Relaxed structures from a DFT study of interstitial H in amorphous InGaZnO4 (cooled at 3 K/ps)

They can include metastable forms and reference structures, such as a clean host or a free molecule. Learned potentials proposed many of the starting structures, and made any amorphous part.

A periodic cell (Ga24HIn24O96Zn24, charge +1), relaxed in HSE06:
169
Lattice="12.8569 0 0 0 12.8569 0 0 0 12.8569" pbc="T T T"
O 3.858 12.692 0.076
Ga 9.557 7.37 0.219
O 9.945 9.131 0.225
Ga 2.54 1.194 0.253
In 8.071 2.971 0.252
Zn 2.425 11.177 0.362
O 1.139 12.702 0.352
Zn 10.228 0.034 0.572
O 6.71 9.289 0.685
O 6.437 4.471 0.765
O 10.927 6.33 0.901
O 3.845 7.143 0.878
Ga 4.651 4.062 1.002
Zn 12.808 6.824 0.968
O 7.974 6.853 1.025
Zn 4.31 9.016 0.989
In 5.568 0.594 1.095
O 0.11 8.746 1.087
O 4.17 2.225 1.222
Zn 0.343 3.565 1.185
O 1.125 5.336 1.343
Zn 7.522 10.977 1.345
In 11.136 10.203 1.53
O 7.195 1.733 1.72
O 1.547 2.063 1.708
O 9.324 3.982 1.739
O 9.291 11.629 1.77
O 11.294 0.787 2.037
O 2.814 10.213 2.036
Ga 6.778 8.151 2.21
O 6.02 11.8 2.227
In 0.39 0.236 2.331
Zn 10.449 2.457 2.375
In 7.736 5.213 2.441
Ga 10.83 5.302 2.479
O 3.915 4.582 2.587
O 12.833 11.032 2.724
O 11.851 3.762 2.815
O 5.047 8.823 2.795
In 1.233 9.146 2.805
In 4.181 6.736 3.01
In 3.048 2.588 3.112
Ga 1.292 5.671 3.1
O 6.301 6.556 3.133
O 8.055 8.972 3.246
In 4.438 10.962 3.221
O 2.171 7.271 3.345
O 12.367 6.271 3.444
O 10.845 9.405 3.431
Zn 9.571 12.638 3.422
O 3.499 0.021 3.463
Ga 7.428 2.196 3.455
O 9.476 6.058 3.542
O 9.191 1.744 3.805
Zn 9.696 7.991 3.833
O 7.045 3.922 3.928
O 1.657 4.158 4.11
O 0.881 0.996 4.303
O 6.392 1.228 4.6
Ga 7.669 10.005 4.672
In 11.902 10.593 4.725
Zn 12.707 3.758 4.781
O 8.428 11.688 4.817
O 11.004 12.506 4.801
O 0.489 8.879 4.867
O 5.903 10.716 4.878
Zn 6.132 5.328 5.003
O 3.766 2.616 5.065
O 4.267 6.002 5.104
In 2.489 12.695 5.205
Zn 3.095 4.437 5.437
In 12.488 7.02 5.385
O 3.237 10.474 5.353
Ga 12.384 0.625 5.497
Zn 9.716 2.468 5.49
Zn 9.405 5.868 5.555
O 0.79 11.465 5.597
O 10.515 7.489 5.724
Ga 5.435 2.297 5.754
O 11.754 2.403 5.774
In 6.695 12.398 5.892
Ga 1.632 9.797 6.066
O 7.489 6.215 6.221
O 8.096 9.038 6.162
O 9.432 4.137 6.334
O 0.054 5.205 6.258
O 5.265 8.308 6.262
Ga 4.773 10.032 6.258
Zn 9.725 12.089 6.437
O 5.855 3.905 6.567
Ga 3.997 6.893 6.744
O 2.539 8.079 6.813
O 11.018 10.601 6.778
Ga 6.879 7.796 7.006
Zn 9.913 8.97 6.964
O 5.887 1.071 7.096
O 9.588 1.218 7.074
O 2.867 0.291 7.158
O 3.026 5.052 7.313
O 12.355 0.246 7.37
In 7.767 4.495 7.516
O 5.353 11.161 7.547
O 8.039 11.887 7.52
O 0.684 9.79 7.709
In 11.318 2.151 7.885
Zn 1.342 0.887 8.121
Zn 4.57 3.935 8.054
In 1.089 4.888 8.062
O 5.262 6.556 8.094
Ga 12.336 11.24 8.114
In 7.908 0.989 8.365
Ga 1.664 8.349 8.421
In 4.491 0.334 8.533
O 0.452 2.681 8.478
O 0.612 6.908 8.654
O 10.179 8.273 8.735
O 7.334 8.447 8.682
O 7.514 2.933 8.788
In 6.982 10.671 8.935
O 3.828 2.345 8.956
O 8.665 5.675 8.981
Zn 11.709 7.33 9.248
O 1.016 12.191 9.33
Ga 8.703 7.426 9.43
O 2.778 9.374 9.41
O 6.372 12.793 9.575
O 10.587 2.967 9.675
O 11.522 11.095 9.758
Ga 5.142 6.335 9.901
Ga 2.285 11.04 9.944
O 5.183 4.479 9.957
O 1.507 4.514 10.135
O 3.771 12.065 10.189
O 8.858 0.561 10.252
Zn 9.831 4.726 10.274
O 11.496 5.785 10.422
Zn 6.84 3.493 10.465
O 5.684 10 10.513
O 8.353 10.331 10.581
In 0.371 2.62 10.65
In 3.419 3.44 10.664
O 3.594 6.983 10.694
Zn 4.097 8.846 10.728
O 11.962 1.044 10.915
Ga 10.209 1.618 10.889
O 11.873 8.506 11.02
Ga 7.23 0.429 11.14
O 6.299 7.034 11.129
In 10.3 10.028 11.059
Ga 0.214 5.399 11.253
O 8.928 7.541 11.288
In 12.743 12.06 11.302
H 11.477 7.732 11.438
O 2.188 2 11.503
O 8.312 4.379 11.529
O 1.341 10.537 11.53
In 7.182 8.913 11.579
Ga 4.88 11.467 11.586
O 6.621 2.039 11.779
O 1.159 6.827 12.015
Zn 0.688 8.816 12.033
O 12.642 3.864 12.203
Zn 7.171 5.812 12.29
O 3.883 10.035 12.31
O 3.61 4.585 12.403
Ga 2.991 6.34 12.36
O 6.486 12.143 12.374
O 9.653 1.681 12.624
O 11.21 11.402 12.559

A periodic cell (Ga24HIn24O96Zn24, charge +1), relaxed in r2SCAN:
169
Lattice="12.8569 0 0 0 12.8569 0 0 0 12.8569" pbc="T T T"
O 3.841 12.693 0.033
Ga 2.495 1.175 0.231
Ga 9.642 7.396 0.192
In 8.078 2.954 0.266
Zn 2.411 11.142 0.342
O 9.88 9.179 0.371
O 1.121 12.66 0.361
O 6.617 9.234 0.65
Zn 10.271 12.785 0.574
O 6.454 4.464 0.77
Zn 0.008 6.779 0.848
O 10.985 6.344 0.919
O 3.837 7.138 0.89
Ga 4.655 4.075 1.011
O 8.028 6.854 1.008
Zn 4.36 9.005 0.979
In 5.524 0.669 1.057
O 0.32 8.678 1.076
Zn 7.213 11.02 1.129
O 4.125 2.248 1.194
Zn 0.367 3.572 1.175
O 1.179 5.33 1.355
In 11.518 9.975 1.374
O 7.189 1.727 1.736
O 1.509 2.046 1.694
O 9.361 3.971 1.722
O 8.987 11.655 1.807
O 2.862 10.225 2.023
O 11.198 0.672 2.12
H 9.273 10.764 2.09
Ga 6.802 8.141 2.209
O 5.931 11.882 2.231
In 0.383 0.222 2.34
Zn 10.462 2.441 2.349
In 7.783 5.218 2.437
Ga 10.887 5.313 2.497
O 3.949 4.56 2.62
O 0.084 10.984 2.721
O 11.874 3.734 2.801
O 5.064 8.813 2.81
In 1.37 9.099 2.863
In 4.214 6.716 3.021
In 3.036 2.532 3.128
Ga 1.294 5.664 3.119
O 6.341 6.55 3.147
O 8.071 8.983 3.238
In 4.408 10.99 3.242
O 10.744 9.557 3.297
O 3.435 0.117 3.415
O 2.21 7.235 3.433
Ga 7.407 2.209 3.468
O 9.511 6.08 3.536
O 12.381 6.261 3.49
Zn 9.572 12.716 3.474
O 9.182 1.782 3.808
Zn 9.753 8.022 3.758
O 7.084 3.941 3.955
O 1.668 4.133 4.111
O 0.856 1.056 4.296
O 6.356 1.232 4.595
Ga 7.666 9.993 4.68
In 11.888 10.588 4.681
Zn 12.726 3.725 4.777
O 8.437 11.686 4.803
O 11.003 12.508 4.809
O 0.467 8.898 4.873
O 5.899 10.721 4.863
Zn 6.147 5.338 5.005
O 3.73 2.591 5.123
O 4.28 5.983 5.118
In 2.485 12.765 5.203
O 3.234 10.506 5.308
Ga 12.386 0.621 5.51
Zn 9.705 2.531 5.477
Zn 3.08 4.434 5.457
In 12.507 7.016 5.455
Zn 9.411 5.918 5.554
O 0.775 11.514 5.561
O 10.514 7.56 5.673
Ga 5.423 2.305 5.774
O 11.735 2.405 5.761
In 6.7 12.4 5.893
Ga 1.618 9.853 6.059
O 7.499 6.236 6.223
O 5.25 8.314 6.249
O 8.07 9.064 6.206
Ga 4.762 10.041 6.247
O 0.054 5.168 6.259
O 9.464 4.185 6.355
Zn 9.729 12.091 6.44
O 5.849 3.918 6.578
Ga 3.976 6.898 6.744
O 2.52 8.106 6.78
O 11.015 10.597 6.757
O 9.557 1.237 7.034
Ga 6.851 7.795 7.039
Zn 9.908 8.974 6.986
O 5.905 1.086 7.114
O 2.841 0.252 7.18
O 3.01 5.092 7.328
O 12.334 0.255 7.38
In 7.758 4.505 7.519
O 5.353 11.178 7.532
O 8.055 11.886 7.522
O 0.702 9.856 7.711
In 11.288 2.17 7.871
Zn 4.537 3.941 8.045
Zn 1.338 0.914 8.141
In 1.041 4.925 8.1
O 5.285 6.575 8.083
Ga 12.303 11.26 8.113
In 7.903 0.998 8.363
Ga 1.645 8.37 8.401
In 4.49 0.327 8.528
O 0.432 2.677 8.48
O 0.559 6.963 8.625
O 7.336 8.44 8.72
O 7.542 2.947 8.82
O 10.202 8.318 8.771
O 3.8 2.339 8.927
In 7.008 10.67 8.94
O 8.66 5.666 9.001
O 0.998 12.22 9.342
Ga 8.741 7.417 9.421
O 2.799 9.378 9.375
Zn 11.725 7.41 9.523
O 6.366 12.782 9.591
O 10.595 2.897 9.716
O 11.459 11.151 9.743
O 5.183 4.464 9.937
Ga 5.156 6.325 9.894
Ga 2.27 11.04 9.905
O 1.53 4.504 10.142
O 8.857 0.53 10.245
Zn 9.838 4.673 10.244
O 11.569 5.587 10.197
O 3.751 12.069 10.171
Zn 6.821 3.484 10.487
O 5.671 10 10.498
In 0.315 2.627 10.648
O 8.363 10.362 10.627
In 3.405 3.423 10.661
O 3.603 6.98 10.676
Zn 4.089 8.841 10.718
Ga 10.201 1.556 10.934
In 10.326 9.877 11.008
Ga 7.245 0.408 11.147
O 11.956 1.038 11.085
O 6.315 6.989 11.137
Ga 0.2 5.39 11.222
O 11.831 8.462 11.153
O 8.953 7.572 11.286
In 12.732 12.023 11.283
O 2.149 1.984 11.486
O 8.334 4.343 11.524
In 7.181 8.882 11.54
O 1.36 10.521 11.508
Ga 4.847 11.464 11.563
O 6.595 2.007 11.803
Zn 0.681 8.761 11.867
O 1.184 6.791 11.972
O 12.618 3.886 12.224
Zn 7.221 5.8 12.3
O 3.879 10.021 12.305
O 3.629 4.582 12.398
Ga 3.011 6.333 12.351
O 6.477 12.115 12.38
O 11.242 11.342 12.608
O 9.595 1.558 12.671

A periodic cell (Ga24HIn24O96Zn24, charge +1), relaxed in HSE06:
169
Lattice="12.8569 0 0 0 12.8569 0 0 0 12.8569" pbc="T T T"
O 3.845 12.716 0.036
Ga 2.496 1.182 0.249
Ga 9.645 7.398 0.185
In 8.077 2.954 0.261
O 9.91 9.174 0.364
Zn 2.417 11.162 0.355
O 1.127 12.679 0.387
O 6.636 9.236 0.638
Zn 10.279 12.797 0.584
O 6.453 4.469 0.764
Zn 0.006 6.777 0.845
O 10.982 6.342 0.913
O 3.835 7.145 0.888
Ga 4.66 4.082 1.009
O 8.036 6.858 0.997
Zn 4.347 9.01 0.977
In 5.521 0.672 1.068
O 0.313 8.677 1.084
Zn 7.209 11.03 1.121
O 4.137 2.256 1.223
Zn 0.369 3.573 1.181
O 1.168 5.329 1.361
In 11.525 9.979 1.377
O 7.18 1.738 1.732
O 1.525 2.051 1.718
O 9.343 3.971 1.719
O 8.987 11.663 1.809
O 2.863 10.22 2.03
O 11.209 0.683 2.122
H 9.276 10.778 2.089
Ga 6.8 8.155 2.202
O 5.915 11.877 2.214
In 0.378 0.22 2.345
Zn 10.454 2.447 2.363
In 7.774 5.23 2.419
Ga 10.874 5.314 2.483
O 3.938 4.583 2.605
O 0.089 10.98 2.719
O 11.86 3.744 2.8
O 5.068 8.826 2.801
In 1.371 9.1 2.857
In 4.216 6.729 3.012
In 3.041 2.575 3.124
Ga 1.297 5.67 3.116
O 6.334 6.562 3.116
O 8.061 8.995 3.241
In 4.41 10.99 3.245
O 10.753 9.57 3.293
O 2.213 7.241 3.409
O 3.454 0.069 3.468
Ga 7.411 2.224 3.461
O 9.504 6.09 3.512
O 12.381 6.248 3.49
Zn 9.559 12.718 3.487
Zn 9.746 8.038 3.747
O 9.18 1.79 3.814
O 7.069 3.955 3.923
O 1.662 4.148 4.118
O 0.846 1.005 4.302
O 6.394 1.245 4.611
Ga 7.655 9.999 4.684
In 11.899 10.586 4.677
Zn 12.716 3.753 4.791
O 8.424 11.688 4.816
O 11.001 12.494 4.809
O 0.466 8.874 4.862
O 5.894 10.732 4.872
Zn 6.142 5.334 5.004
O 3.759 2.622 5.084
O 4.283 6.003 5.114
In 2.462 12.714 5.213
O 3.227 10.479 5.336
Zn 3.093 4.447 5.449
In 12.482 7.011 5.43
Ga 12.364 0.627 5.506
Zn 9.709 2.514 5.502
Zn 9.379 5.922 5.524
O 0.775 11.466 5.572
O 10.507 7.551 5.651
Ga 5.428 2.303 5.769
O 11.743 2.409 5.781
In 6.695 12.404 5.899
Ga 1.613 9.809 6.064
O 7.484 6.238 6.228
O 8.07 9.059 6.193
O 9.425 4.19 6.319
O 0.056 5.197 6.276
O 5.247 8.323 6.27
Ga 4.764 10.047 6.257
Zn 9.722 12.075 6.445
O 5.853 3.912 6.576
Ga 3.982 6.901 6.748
O 11.012 10.586 6.749
O 2.517 8.09 6.804
Ga 6.853 7.803 7.034
Zn 9.911 8.956 6.977
O 5.89 1.076 7.104
O 9.574 1.227 7.056
O 2.849 0.279 7.166
O 3.01 5.078 7.322
O 12.341 0.236 7.368
In 7.761 4.505 7.513
O 5.361 11.173 7.54
O 8.042 11.895 7.527
O 0.684 9.822 7.71
In 11.309 2.132 7.891
Zn 1.334 0.889 8.138
Zn 4.546 3.941 8.052
In 1.058 4.938 8.098
O 5.269 6.576 8.092
Ga 12.299 11.233 8.104
In 7.909 0.997 8.367
Ga 1.641 8.362 8.417
In 4.489 0.334 8.526
O 0.43 2.654 8.504
O 0.586 6.944 8.683
O 10.199 8.269 8.745
O 7.342 8.447 8.708
O 7.523 2.939 8.792
In 7.005 10.676 8.945
O 3.825 2.338 8.951
O 8.639 5.658 9.004
O 0.994 12.197 9.34
Ga 8.731 7.411 9.419
O 2.769 9.38 9.402
Zn 11.721 7.396 9.531
O 6.365 12.789 9.585
O 10.571 2.879 9.696
O 11.45 11.146 9.734
O 5.18 4.468 9.945
Ga 5.159 6.324 9.898
Ga 2.27 11.045 9.934
O 1.537 4.489 10.127
O 8.847 0.537 10.249
Zn 9.838 4.666 10.233
O 11.567 5.583 10.226
O 3.758 12.067 10.165
Zn 6.832 3.485 10.471
O 5.684 10.007 10.504
O 8.371 10.339 10.616
In 0.342 2.606 10.658
In 3.411 3.426 10.664
O 3.625 6.992 10.697
Zn 4.093 8.857 10.714
Ga 10.2 1.556 10.929
In 10.327 9.88 11.016
Ga 7.233 0.424 11.14
O 11.958 1.032 11.06
O 6.337 6.993 11.117
O 11.84 8.492 11.129
Ga 0.217 5.375 11.21
O 8.958 7.579 11.282
In 12.71 12.013 11.266
O 2.166 1.997 11.505
O 8.334 4.336 11.524
In 7.184 8.88 11.534
O 1.349 10.542 11.53
Ga 4.85 11.474 11.563
O 6.604 2.019 11.797
Zn 0.674 8.765 11.878
O 1.186 6.779 11.974
O 12.65 3.869 12.213
Zn 7.234 5.802 12.293
O 3.882 10.041 12.304
O 3.634 4.584 12.396
Ga 3.015 6.334 12.352
O 6.47 12.133 12.373
O 11.247 11.347 12.615
O 9.599 1.565 12.663

A periodic cell (Ga24HIn24O96Zn24, charge +1), relaxed in r2SCAN:
169
Lattice="12.8569 0 0 0 12.8569 0 0 0 12.8569" pbc="T T T"
Ga 9.623 7.383 0.148
O 3.852 12.67 0.083
In 8.022 2.953 0.212
O 9.787 9.166 0.237
Ga 2.542 1.19 0.261
Zn 2.409 11.149 0.348
O 1.145 12.686 0.378
Zn 10.219 0.005 0.53
O 6.65 9.297 0.647
O 6.476 4.5 0.732
O 10.943 6.315 0.897
Zn 12.816 6.846 0.878
O 3.861 7.145 0.862
Ga 4.69 4.074 0.97
O 8.02 6.87 1.028
Zn 4.341 9.018 0.968
O 0.051 8.75 1.121
In 5.525 0.575 1.156
O 4.163 2.246 1.193
Zn 0.371 3.615 1.229
Zn 7.509 10.985 1.303
O 1.042 5.41 1.493
In 11.126 10.183 1.452
O 7.165 1.74 1.712
O 1.537 2.099 1.68
O 9.294 3.928 1.713
O 9.279 11.627 1.756
O 11.296 0.749 2.006
O 2.803 10.213 2.028
Ga 6.807 8.14 2.131
In 0.401 0.229 2.337
Ga 10.674 5.127 2.309
O 6.043 11.786 2.265
Zn 10.467 2.394 2.365
In 7.726 5.244 2.439
O 4.003 4.594 2.581
O 12.737 10.994 2.729
O 11.839 3.782 2.811
O 5.079 8.825 2.78
In 1.228 9.158 2.826
In 4.194 6.745 3.01
In 3.016 2.695 3.079
O 8.022 9.214 3.115
H 9.042 9.22 3.078
Ga 1.208 5.814 3.243
O 6.346 6.614 3.167
In 4.431 10.938 3.223
O 3.509 0.032 3.372
Ga 7.416 2.208 3.445
O 2.216 7.349 3.391
O 10.557 9.363 3.384
Zn 9.545 12.633 3.395
O 9.574 6.02 3.529
O 9.18 1.735 3.781
O 7.059 3.94 3.924
O 12.423 6.413 3.885
Zn 10.804 7.559 3.852
O 1.658 4.215 4.108
O 0.891 1.121 4.248
O 6.349 1.236 4.566
Ga 7.668 9.993 4.747
In 11.787 10.571 4.678
Zn 12.71 3.748 4.798
O 8.431 11.68 4.815
O 10.981 12.517 4.773
O 0.421 8.97 4.908
O 5.9 10.686 4.897
Zn 6.119 5.322 5.001
O 3.683 2.554 5.086
O 4.247 5.958 5.1
In 2.553 0.033 5.156
O 3.228 10.537 5.33
Ga 12.438 0.56 5.468
Zn 9.736 2.469 5.452
Zn 3.033 4.411 5.501
O 0.747 11.645 5.45
Zn 9.46 5.913 5.56
Ga 5.393 2.291 5.742
O 11.759 2.353 5.743
O 10.711 7.428 5.888
In 6.681 12.408 5.87
In 12.795 7.038 5.973
Ga 1.569 10.02 5.981
O 7.503 6.204 6.189
O 8.092 8.972 6.175
O 9.475 4.14 6.302
O 5.216 8.299 6.251
Ga 4.736 10.032 6.269
O 0.126 5.005 6.356
Zn 9.716 12.107 6.426
O 5.83 3.899 6.539
Ga 3.955 6.865 6.735
O 2.451 8.006 6.72
O 10.99 10.589 6.744
O 9.562 1.215 7.038
Ga 6.824 7.743 7.023
Zn 9.924 8.92 6.973
O 5.859 1.068 7.081
O 2.837 0.256 7.163
O 12.349 0.243 7.369
O 3.023 5.055 7.361
In 7.782 4.474 7.461
O 8.028 11.869 7.5
O 5.32 11.157 7.561
O 0.74 9.953 7.655
In 11.316 2.156 7.849
Zn 4.576 3.919 8.051
O 5.286 6.545 8.058
Ga 12.284 11.288 8.093
Zn 1.349 0.894 8.159
In 1.065 4.812 8.166
O 0.406 7.057 8.263
Ga 1.63 8.428 8.329
In 7.904 0.976 8.361
In 4.481 0.306 8.534
O 0.452 2.638 8.546
O 7.297 8.41 8.693
O 7.495 2.931 8.753
O 10.165 8.35 8.805
O 3.814 2.332 8.937
O 8.685 5.664 8.933
In 6.987 10.653 8.928
Ga 8.708 7.412 9.404
O 2.762 9.372 9.369
O 1.021 12.242 9.386
Zn 11.702 7.395 9.469
O 10.549 2.907 9.65
O 6.363 12.779 9.571
O 11.474 11.17 9.714
O 5.191 4.479 9.936
Ga 5.138 6.339 9.876
Ga 2.27 11.04 9.951
O 11.648 5.565 10.134
O 1.554 4.534 10.187
Zn 9.861 4.691 10.186
O 3.762 12.058 10.202
O 8.836 0.534 10.254
Zn 6.852 3.511 10.431
O 5.668 9.996 10.502
O 3.554 6.981 10.621
O 8.368 10.3 10.558
In 0.351 2.62 10.707
In 3.447 3.413 10.675
Zn 4.085 8.84 10.704
Ga 10.184 1.59 10.896
O 11.94 1.061 11.041
In 10.344 9.908 10.959
Ga 7.207 0.422 11.146
O 11.807 8.43 11.093
O 6.222 7.033 11.168
Ga 0.206 5.405 11.27
O 8.851 7.404 11.284
In 12.728 12.054 11.294
O 2.188 1.983 11.506
O 8.356 4.359 11.482
O 1.335 10.525 11.536
In 7.185 8.9 11.557
Ga 4.876 11.457 11.595
O 6.574 2.052 11.731
O 1.17 6.816 12.021
Zn 0.549 8.828 11.977
Zn 7.268 5.839 12.219
O 12.635 3.902 12.261
Ga 3.02 6.364 12.32
O 3.865 10.017 12.293
O 3.608 4.595 12.403
O 6.485 12.134 12.396
O 11.19 11.374 12.522
O 9.614 1.662 12.635

A periodic cell (Ga24HIn24O96Zn24, charge +1), relaxed in HSE06:
169
Lattice="12.8569 0 0 0 12.8569 0 0 0 12.8569" pbc="T T T"
Ga 9.62 7.382 0.144
O 3.859 12.697 0.087
In 8.016 2.95 0.202
O 9.841 9.154 0.223
Ga 2.548 1.211 0.29
Zn 2.419 11.182 0.368
O 1.161 12.719 0.421
Zn 10.234 0.012 0.538
O 6.695 9.298 0.631
O 6.473 4.501 0.722
O 10.938 6.308 0.884
Zn 12.811 6.846 0.872
O 3.855 7.148 0.858
Ga 4.693 4.08 0.963
O 8.025 6.869 1.016
Zn 4.299 9.02 0.97
O 0.06 8.747 1.132
In 5.522 0.579 1.164
O 4.169 2.257 1.221
Zn 0.369 3.625 1.238
Zn 7.513 11 1.285
O 1.024 5.418 1.516
In 11.132 10.187 1.456
O 7.152 1.752 1.706
O 1.55 2.124 1.712
O 9.269 3.925 1.706
O 9.291 11.626 1.756
O 11.306 0.763 2.005
O 2.807 10.207 2.035
Ga 6.811 8.154 2.116
O 6.042 11.787 2.246
In 0.394 0.231 2.345
Ga 10.644 5.119 2.28
Zn 10.461 2.396 2.386
In 7.706 5.251 2.419
O 3.995 4.627 2.559
O 12.741 10.988 2.731
O 11.816 3.796 2.807
O 5.088 8.839 2.761
In 1.23 9.165 2.829
In 4.196 6.761 2.999
In 3.015 2.763 3.078
O 6.337 6.628 3.131
O 8.024 9.205 3.13
H 9.034 9.221 3.08
In 4.452 10.927 3.221
Ga 1.204 5.834 3.257
Ga 7.42 2.222 3.436
O 2.222 7.361 3.372
O 10.575 9.363 3.38
Zn 9.537 12.626 3.404
O 3.55 12.827 3.434
O 9.566 6.027 3.499
O 9.175 1.736 3.783
Zn 10.809 7.553 3.844
O 7.042 3.953 3.893
O 12.43 6.405 3.926
O 1.65 4.238 4.125
O 0.89 1.059 4.255
O 6.386 1.251 4.58
In 11.801 10.556 4.679
Zn 12.694 3.768 4.812
Ga 7.66 9.994 4.75
O 8.419 11.678 4.822
O 10.985 12.494 4.772
O 0.417 8.94 4.914
O 5.899 10.694 4.907
O 3.716 2.602 5.043
Zn 6.113 5.316 5.004
O 4.25 5.986 5.098
In 2.533 12.809 5.162
O 3.218 10.516 5.361
Ga 12.43 0.542 5.469
Zn 9.743 2.445 5.473
Zn 3.053 4.431 5.497
Zn 9.42 5.909 5.522
O 0.74 11.595 5.47
Ga 5.395 2.289 5.732
O 11.768 2.338 5.756
O 10.684 7.413 5.876
In 6.676 12.413 5.867
In 12.738 7.011 5.999
Ga 1.569 9.962 5.996
O 7.485 6.204 6.195
O 8.087 8.972 6.168
O 9.431 4.138 6.257
O 5.228 8.309 6.253
Ga 4.736 10.035 6.279
O 0.099 4.993 6.391
Zn 9.707 12.091 6.425
O 5.832 3.893 6.538
Ga 3.965 6.887 6.735
O 10.984 10.576 6.736
O 2.484 8.048 6.758
Ga 6.825 7.75 7.021
Zn 9.914 8.907 6.968
O 2.847 0.286 7.145
O 5.84 1.055 7.065
O 9.58 1.199 7.057
O 12.357 0.221 7.365
O 3.018 5.054 7.357
In 7.785 4.47 7.454
O 8.01 11.876 7.497
O 5.32 11.146 7.574
O 0.724 9.938 7.665
In 11.338 2.118 7.862
Zn 4.576 3.917 8.051
O 5.27 6.563 8.064
Ga 12.269 11.263 8.08
Zn 1.352 0.868 8.16
In 1.079 4.793 8.161
O 0.409 7.051 8.241
Ga 1.618 8.429 8.346
In 7.911 0.972 8.36
In 4.481 0.307 8.526
O 0.453 2.618 8.569
O 7.488 2.921 8.725
O 7.303 8.415 8.684
O 10.159 8.311 8.784
O 8.666 5.654 8.934
In 6.984 10.659 8.931
O 3.83 2.329 8.954
Ga 8.699 7.404 9.401
O 2.703 9.366 9.431
O 1.025 12.239 9.407
Zn 11.702 7.386 9.466
O 10.538 2.888 9.629
O 6.364 12.787 9.561
O 11.454 11.186 9.7
O 5.188 4.483 9.933
Ga 5.139 6.338 9.875
Ga 2.268 11.049 9.993
O 8.829 0.542 10.25
O 1.558 4.526 10.171
Zn 9.864 4.681 10.17
O 11.646 5.571 10.158
O 3.774 12.053 10.194
Zn 6.862 3.51 10.408
O 5.679 10.001 10.505
O 8.379 10.278 10.543
O 3.576 6.989 10.639
In 0.376 2.599 10.721
In 3.454 3.415 10.673
Zn 4.087 8.855 10.704
Ga 10.182 1.588 10.89
O 11.941 1.065 11.046
O 11.849 8.487 11.036
In 10.349 9.912 10.959
Ga 7.198 0.439 11.134
O 6.248 7.032 11.142
Ga 0.218 5.389 11.262
O 8.862 7.415 11.277
In 12.703 12.049 11.27
O 2.205 2.004 11.531
O 8.356 4.351 11.478
In 7.188 8.896 11.541
O 1.327 10.565 11.576
Ga 4.883 11.466 11.594
O 6.581 2.065 11.719
O 1.169 6.801 12.022
Zn 0.551 8.846 11.996
Zn 7.277 5.837 12.21
O 12.662 3.889 12.253
Ga 3.021 6.362 12.318
O 3.873 10.039 12.294
O 3.616 4.597 12.393
O 6.481 12.156 12.385
O 11.197 11.376 12.524
O 9.601 1.656 12.622
